Relaxed structures: Zn0.5625Mg0.4375Te/Hg0.5Zn0.5Te on Zn0.5625Mg0.4375Te(001)

Each layer is strained to the substrate's lattice, and an alloy is one quasirandom cell.

Bulk Zn0.5625Mg0.4375Te, strained in its (001) plane (7 Mg, 16 Te and 9 Zn atoms), relaxed in r2SCAN+rVV10:
32
Lattice="8.8346 0 0 0 8.8346 0 0 0 12.4944" pbc="T T T"
Zn 0.033 0.018 0.731
Zn 4.398 0.05 0.725
Zn 0.046 4.366 0.727
Mg 4.391 4.407 0.742
Te 6.628 0.004 2.166
Te 2.216 0.07 2.246
Te 6.711 4.417 2.259
Te 2.139 4.322 2.361
Zn 2.194 2.145 3.876
Mg 6.633 2.178 3.88
Mg 2.199 6.655 3.885
Mg 6.633 6.66 3.883
Te 4.328 2.134 5.448
Te 0.082 2.127 5.464
Te 4.414 6.707 5.547
Te 0 6.713 5.559
Zn 0.035 0.039 7.08
Zn 4.378 0.041 7.082
Mg 0.01 4.391 7.069
Mg 4.362 4.391 7.069
Te 6.634 0.084 8.524
Te 2.197 0 8.625
Te 6.609 4.338 8.681
Te 2.19 4.422 8.775
Zn 2.199 2.164 10.173
Zn 6.642 2.158 10.162
Zn 2.2 6.672 10.194
Mg 6.652 6.674 10.173
Te 4.421 2.141 11.624
Te 0.004 2.182 11.685
Te 4.348 6.721 11.713
Te 0.089 6.623 11.783

Bulk Hg0.5Zn0.5Te, strained in its (001) plane (Hg0.5Zn0.5Te), relaxed in r2SCAN+rVV10:
{"group": "C2", "cell": {"a": 12.494, "b": 12.494, "c": 12.76, "beta": 90.0}, "sites": [["Hg", "4c", 0.1248, 0.3798, 0.1309], ["Hg", "4c", 0.125, 0.8701, 0.1289], ["Hg", "4c", 0.1298, 0.1249, 0.3798], ["Hg", "4c", 0.1308, 0.1251, 0.8699], ["Te", "2a", 0, 0.2495, 0], ["Te", "2a", 0, 0.7365, 0], ["Te", "2b", 0, 0.2629, 0.5], ["Te", "2b", 0, 0.7496, 0.5], ["Te", "4c", 0.0064, 0.5068, 0.7396], ["Te", "4c", 0.0066, 0.9936, 0.7395], ["Te", "4c", 0.2369, 0.7504, 0.7495], ["Te", "4c", 0.2432, 0.5062, 0.9896], ["Te", "4c", 0.2435, 0.4934, 0.4902], ["Te", "4c", 0.2499, 0.7505, 0.2706], ["Zn", "4c", 0.12, 0.6249, 0.8698], ["Zn", "4c", 0.1208, 0.6251, 0.3798], ["Zn", "4c", 0.1249, 0.8702, 0.6201], ["Zn", "4c", 0.1251, 0.3799, 0.6197]]}

A superlattice of the two layers (12 Hg, 11 Mg, 48 Te and 25 Zn atoms), relaxed in r2SCAN:
96
Lattice="8.8346 0 0 0 8.8346 0 0 0 37.8821" pbc="T T T"
Zn -0.001 8.832 0.712
Zn 4.417 8.832 0.711
Mg 4.413 4.43 0.804
Zn 8.831 4.417 0.766
Te 2.208 0.031 2.209
Te 6.626 8.828 2.187
Te 6.702 4.425 2.339
Te 2.124 4.364 2.359
Zn 2.192 2.143 3.824
Mg 6.637 2.154 3.894
Mg 2.191 6.668 3.908
Mg 6.641 6.681 3.919
Te 0.095 2.129 5.445
Te 4.318 2.139 5.424
Te 0.004 6.704 5.575
Te 4.411 6.701 5.55
Zn 0.036 0.047 7.06
Zn 4.377 0.048 7.056
Mg 0.036 4.379 7.071
Mg 4.383 4.382 7.067
Te 6.634 0.085 8.5
Te 2.198 0.007 8.596
Te 6.628 4.338 8.67
Te 2.21 4.422 8.761
Zn 6.648 2.151 10.147
Zn 2.199 2.159 10.151
Zn 2.198 6.684 10.162
Mg 6.654 6.679 10.151
Te 4.421 2.117 11.591
Te 0.01 2.18 11.662
Te 4.345 6.736 11.682
Te 0.092 6.647 11.76
Mg 4.389 4.395 13.148
Zn 0.046 0.035 13.23
Zn 4.384 0.049 13.218
Zn 0.055 4.376 13.179
Te 6.628 0.009 14.651
Te 6.693 4.41 14.652
Te 2.217 0.1 14.774
Te 2.165 4.322 14.78
Mg 6.617 2.212 16.311
Mg 2.211 6.625 16.32
Mg 6.62 6.622 16.294
Zn 2.212 2.211 16.392
Te 0.042 2.291 17.903
Te 8.824 6.537 17.927
Te 4.371 2.205 17.954
Te 4.423 6.627 17.973
Zn 4.419 4.415 19.448
Zn 8.828 4.414 19.475
Zn 4.412 8.833 19.456
Hg 8.802 0.009 19.557
Te 2.214 4.418 20.909
Te 6.615 4.484 20.96
Te 2.333 0.001 21.052
Te 6.47 8.747 21.112
Zn 6.578 6.567 22.61
Hg 2.267 2.265 22.702
Hg 6.583 2.254 22.681
Hg 2.252 6.575 22.716
Te 8.697 6.612 24.186
Te 0.001 2.196 24.348
Te 4.558 6.498 24.323
Te 4.428 2.315 24.487
Zn 4.464 4.461 25.996
Hg 8.781 4.456 26.011
Hg 4.464 8.773 25.982
Hg 8.771 8.766 26
Te 2.324 4.538 27.528
Te 6.502 4.419 27.665
Te 2.207 8.715 27.664
Te 6.615 -0.001 27.805
Hg 2.266 2.252 29.187
Zn 6.577 2.254 29.201
Zn 2.26 6.579 29.189
Zn 6.579 6.584 29.194
Te 0.001 6.486 30.58
Te 8.724 2.342 30.713
Te 4.422 6.615 30.74
Te 4.539 2.214 30.874
Hg 8.796 8.787 32.19
Zn 4.461 4.461 32.299
Zn 8.789 4.466 32.268
Zn 4.468 8.787 32.278
Te 2.196 4.434 33.678
Te 2.294 8.825 33.744
Te 6.637 4.565 33.833
Te 6.557 8.705 33.891
Hg 2.199 2.235 35.415
Hg 6.638 2.235 35.403
Hg 2.195 6.608 35.468
Zn 6.636 6.624 35.515
Te 4.416 2.167 37.13
Te 8.755 6.61 37.122
Te 4.504 6.675 37.076
Te 0.001 2.224 37.165
